Relaxed crystal structures

Al3BC (P63/mmc), relaxed in HSE06:
{"group": "P6_3/mmc", "cell": {"a": 3.48, "c": 11.489}, "sites": [["Al", "2b", 0, 0, 0.25], ["Al", "4f", "1/3", "2/3", 0.0758], ["B", "2a", 0, 0, 0], ["C", "2c", "1/3", "2/3", 0.25]]}

LuAl3SiC4 (P3m1), relaxed in HSE06:
{"group": "P3m1", "cell": {"a": 3.322, "c": 11.019}, "sites": [["Lu", "1a", 0, 0, 0], ["C", "1b", "1/3", "2/3", 0.1295], ["Al", "1c", "2/3", "1/3", 0.2051], ["C", "1c", "2/3", "1/3", 0.3889], ["Si", "1b", "1/3", "2/3", 0.4339], ["C", "1b", "1/3", "2/3", 0.6062], ["Al", "1c", "2/3", "1/3", 0.6224], ["Al", "1b", "1/3", "2/3", 0.7919], ["C", "1c", "2/3", "1/3", 0.8455]]}
